Relaxed surfaces of C5Ti6 (P-3m1)

Miller indices refer to the conventional cell with roughly a = 3.1 Å, c = 14.6 Å. A slab's termination, or an adsorbate's site, needn't be the most stable one. Unless it was free, the lattice is the bulk crystal's, which may come from another functional.

A (0001) slab (5 C and 6 Ti atoms), relaxed in PBEsol:
11
Lattice="3.0585 0 0 -1.5293 2.6488 0 0 0 26.7466" pbc="T T F"
Ti 0 1.766 7.372
C 1.529 0.883 8.369
Ti 0 0 9.751
C 0 1.766 10.905
Ti 1.529 0.883 12.162
C 0 0 13.373
Ti 0 1.766 14.584
C 1.529 0.883 15.842
Ti 0 0 16.996
C 0 1.766 18.377
Ti 1.529 0.883 19.375

A (01-14) slab (25 C and 30 Ti atoms), relaxed in PBEsol:
55
Lattice="3.0585 0 0 0 18.0399 0 0 0 23.3951" pbc="T T F"
C 1.529 4.534 7.302
C 1.529 1.489 7.366
Ti 0 5.862 7.404
C 1.529 10.488 7.39
C 1.529 13.522 7.419
C 1.529 16.524 7.41
Ti 0 2.934 7.465
Ti 0 9.178 7.517
Ti 0 12.095 7.541
Ti 0 18.013 7.518
Ti 0 15.041 7.559
C 0 6.088 9.432
C 0 3.03 9.51
Ti 1.529 4.495 9.533
Ti 1.529 7.461 9.521
Ti 1.529 10.6 9.506
C 0 0.018 9.571
Ti 1.529 1.503 9.583
C 0 12 9.635
Ti 1.529 13.559 9.632
C 0 15.043 9.618
Ti 1.529 16.548 9.629
C 1.529 4.583 11.645
Ti 0 6.058 11.647
C 1.529 7.654 11.585
Ti 0 0.05 11.723
C 1.529 1.556 11.698
Ti 0 3.062 11.672
Ti 0 9.037 11.693
Ti 0 12.114 11.702
Ti 0 15.093 11.748
C 1.529 16.568 11.75
C 1.529 13.497 11.81
Ti 1.529 1.609 13.812
C 0 3.094 13.824
Ti 1.529 4.604 13.767
C 0 6.108 13.777
Ti 1.529 7.592 13.763
C 0 9.151 13.76
C 0 0.081 13.885
Ti 1.529 10.551 13.889
Ti 1.529 13.69 13.874
Ti 1.529 16.656 13.862
C 0 15.063 13.963
Ti 0 6.11 15.836
Ti 0 0.178 15.93
Ti 0 3.139 15.877
Ti 0 9.056 15.854
Ti 0 11.973 15.878
C 1.529 1.623 16.029
C 1.529 4.627 15.985
C 1.529 7.629 15.976
C 1.529 10.663 16.005
Ti 0 15.289 15.991
C 1.529 16.617 16.093

A (01-13) slab (25 C and 30 Ti atoms), relaxed in PBEsol:
55
Lattice="3.0585 0 0 -1.5293 16.6231 0 0 0 26.0026" pbc="T T F"
Ti 1.529 8.24 7.378
C 0 9.529 7.384
Ti 1.529 11.068 7.815
C 0 12.495 7.906
Ti 1.529 13.967 8.265
C 0 15.455 8.331
Ti 0 0.287 8.648
C 1.529 1.803 8.706
Ti 0 3.226 8.997
C 1.529 4.819 9.028
Ti 0 6.129 9.294
Ti 0 9.236 9.517
C 1.529 10.634 9.869
Ti 0 12.187 10.091
C 1.529 13.665 10.302
Ti 0 15.156 10.529
C 0 0.041 10.687
Ti 1.529 1.516 10.902
C 0 3.052 11.04
Ti 1.529 4.504 11.267
C 0 6.119 11.384
Ti 1.529 7.449 11.706
Ti 1.529 10.458 11.92
C 0 11.815 12.234
Ti 1.529 13.407 12.413
C 0 14.87 12.633
Ti 1.529 16.388 12.818
C 1.529 1.266 13.001
Ti 0 2.767 13.185
C 1.529 4.286 13.369
Ti 0 5.749 13.59
C 1.529 7.34 13.768
Ti 0 8.697 14.083
Ti 0 11.707 14.297
C 1.529 13.036 14.618
Ti 0 14.652 14.736
C 1.529 16.103 14.963
Ti 1.529 1.016 15.1
C 0 2.491 15.316
Ti 1.529 3.999 15.474
C 0 5.49 15.701
Ti 1.529 6.968 15.911
C 0 8.522 16.133
Ti 1.529 9.919 16.486
Ti 1.529 13.026 16.709
C 0 14.337 16.975
Ti 1.529 15.93 17.006
C 1.529 0.729 17.297
Ti 0 2.245 17.355
C 1.529 3.7 17.672
Ti 0 5.188 17.738
C 1.529 6.66 18.097
Ti 0 8.087 18.188
C 1.529 9.626 18.618
Ti 0 10.916 18.624
